Relaxed structures from a DFT study of gaseous GaMe(OEt); name: ethoxo(methyl)gallium

They can include metastable forms and fragments. An ion may have rearranged or come apart. Learned potentials proposed many of the starting structures.

The neutral form of GaMe(OEt) (3 C, 1 Ga, 8 H and 1 O atoms, doublet), relaxed in ωB97X-D3(BJ):
13
pbc="F F F"
Ga 0.514 -1.265 0.652
C 2.364 -1.857 0.209
H 2.369 -2.936 -0.006
H 3.045 -1.665 1.052
H 2.699 -1.3 -0.679
C -1.358 1.805 0.223
C -1.447 0.477 -0.517
O -0.19 -0.166 -0.589
H -2.331 2.325 0.221
H -0.611 2.459 -0.254
H -1.056 1.646 1.271
H -1.796 0.648 -1.552
H -2.201 -0.171 -0.03

The cation of GaMe(OEt) (3 C, 1 Ga, 8 H and 1 O atoms, charge +1, singlet), relaxed in ωB97X-D3(BJ):
13
pbc="F F F"
Ga 0.585 -0.962 -0.317
C 2.159 -1.662 0.492
H 1.875 -2.468 1.186
H 2.666 -0.853 1.038
H 2.817 -2.056 -0.297
C -0.981 1.403 0.337
C -1.594 0.673 -0.841
O -0.813 -0.502 -1.179
H -1.557 2.299 0.614
H 0.043 1.75 0.096
H -0.961 0.754 1.235
H -1.625 1.303 -1.742
H -2.614 0.323 -0.621

The anion of GaMe(OEt) (3 C, 1 Ga, 8 H and 1 O atoms, charge -1, singlet), relaxed in ωB97X-D3(BJ):
13
pbc="F F F"
Ga 1.603 -0.857 -0.054
C 1.378 -1.603 -1.978
H 1.432 -0.77 -2.705
H 2.141 -2.358 -2.244
H 0.376 -2.064 -2.08
C -1.521 0.741 1.482
C -0.219 1.197 0.817
O 0.144 0.379 -0.243
H -2.336 0.699 0.739
H -1.394 -0.272 1.9
H -1.823 1.423 2.3
H -0.355 2.248 0.467
H 0.575 1.237 1.6
